Relaxed structures from a DFT study of a free-standing (111) film of 5 cation layers cut from non-polar orthorhombic (Pbcn) Hf0.5Zr0.5O2; indexed on a 4.9 × 5.7 × 5.2 Å cell, Hf and Zr in alternate planes, at +3% biaxial strain, bare

They can include metastable forms, forms that only their symmetry keeps from distorting, and reference structures, such as a clean host or a free molecule. Many lattices were held, and may come from another functional. Learned potentials proposed many of the starting structures, and made any amorphous part.

A bulk crystal (2 Hf, 8 O and 2 Zr atoms), relaxed in r2SCAN+rVV10 with the lattice of the film's plane held:
12
Lattice="7.4006 0 0 -3.5112 6.9324 0 3.5363 -1.9893 2.9492" pbc="T T T"
O 3.204 2.614 0.273
O 6.094 2.323 0.559
O 1.042 0.281 0.783
Hf 6.392 0.409 1.222
O 4.398 -0.178 1.324
Hf 4.664 3.858 1.297
Zr 2.767 1.06 1.622
Zr 1.046 4.512 1.711
O 3.064 5.139 1.666
O 6.357 4.661 2.172
O 1.319 2.611 2.399
O 4.207 2.369 2.668

A film (10 Hf, 40 O and 10 Zr atoms), relaxed in r2SCAN+rVV10:
60
Lattice="7.4006 0 0 -3.5112 6.9324 0 0 0 28.2" pbc="T T F"
O -0.819 6.395 7.009
O 4.328 4.184 7.385
O 1.958 6.113 7.36
O 0.33 3.628 7.86
Hf 4.095 0.47 7.999
Hf 2.422 4.279 7.954
O 2.497 2.055 8.106
Zr -1.402 4.904 8.157
Zr 0.526 1.575 8.495
O 5.807 1.636 8.79
O -2.783 6.529 9.061
O 0.069 6.22 9.463
O 2.642 4.473 9.909
O -1.905 4.205 10.192
O 0.535 2.186 10.39
Hf 5.791 2.298 10.797
Hf 4.153 5.757 10.879
O 3.821 1.749 10.987
O 6.009 0.092 11.254
Zr 2.23 3.006 11.384
Zr 0.5 6.42 11.422
O -1.627 6.584 11.833
O 0.748 4.512 12.072
O 3.61 4.321 12.332
O -1.212 2.512 12.827
O 1.634 2.243 13.207
O 3.997 0.23 13.408
Hf 1.931 0.309 13.837
Hf 0.165 3.773 13.917
O 3.813 6.718 13.962
O -1.419 5.066 14.225
Zr 5.717 1.046 14.251
Zr 3.948 4.499 14.34
O 1.853 4.617 14.774
O 4.232 2.584 14.983
O -0.32 2.357 15.339
O 2.249 0.541 15.836
O 5.117 0.309 16.123
O 3.967 5.203 16.343
Hf 3.649 1.788 16.786
Hf 1.889 5.327 16.761
O -0.096 4.77 16.938
O 2.097 3.109 17.192
Zr -1.775 5.981 17.304
Zr 0.115 2.533 17.378
O 5.295 2.667 17.759
O 0.36 0.631 18.002
O 3.209 0.405 18.276
O 2.29 5.583 18.722
O -2.277 5.24 19.134
O 0.026 3.231 19.372
Hf 5.347 3.234 19.64
Hf 3.724 6.874 19.975
O 3.405 2.808 20.136
Zr 1.781 4.395 20.227
Zr 3.397 0.578 20.259
O 5.587 1.227 20.276
O 1.486 0.693 20.773
O 0.378 5.683 20.857
O 3.147 5.429 21.191

A film (10 Hf, 40 O and 10 Zr atoms), relaxed in r2SCAN+rVV10:
60
Lattice="7.4006 0 0 -3.5112 6.9324 0 0 0 27.2" pbc="T T F"
O 4.551 0.161 7.005
O 1.595 0.885 7.23
O 3.378 5.249 7.213
O -0.107 4.154 7.375
Hf 1.445 5.371 7.858
Zr -2.345 5.888 7.981
Hf 3.455 1.374 8.179
Zr 0.086 2.241 8.163
O 5.36 2.232 8.55
O 2.011 3.036 8.604
O -0.306 6.473 9.04
O 0.15 0.264 9.185
O 4.927 4.756 9.687
O 1.963 5.397 9.882
O -0.097 2.909 10.1
O 3.478 1.856 10.318
Hf 5.267 2.935 10.544
Zr 1.845 3.373 10.719
Hf 3.766 6.165 10.932
Zr 0.322 6.59 11.042
O 5.719 0.683 11.327
O -1.717 6.636 11.498
O 3.613 4.159 11.712
O 0.663 4.806 11.961
O 1.384 2.329 12.446
O 5.839 3.024 12.619
O 3.705 0.581 12.943
O 3.723 6.492 13.087
Hf 1.684 0.566 13.406
Zr 5.642 1.037 13.496
Hf 0.25 3.763 13.672
Zr 4.195 4.24 13.759
O -1.328 5.26 14.056
O 2.168 4.259 14.235
O 0.077 1.793 14.534
O 4.516 2.494 14.753
O 5.231 0.003 15.227
O 2.299 0.662 15.438
O 4.079 5.15 15.667
O 0.186 4.132 15.82
Hf 2.055 5.143 16.139
Zr -1.378 5.575 16.215
Hf 4.047 1.415 16.445
Zr 0.623 1.872 16.624
O 2.422 2.971 16.838
O 5.97 1.903 17.06
O 0.447 6.342 17.279
O 0.983 0.062 17.507
O -1.646 4.536 17.978
O 2.727 5.272 18.133
O 3.878 1.769 18.535
O 0.494 2.613 18.625
Hf 5.784 2.562 18.977
Zr 2.427 3.427 19.013
Hf -2.669 5.803 19.15
Zr 0.917 6.392 19.347
O 5.974 0.703 19.816
O 4.338 3.902 19.937
O -1.029 6.489 19.964
O 1.373 4.667 20.195
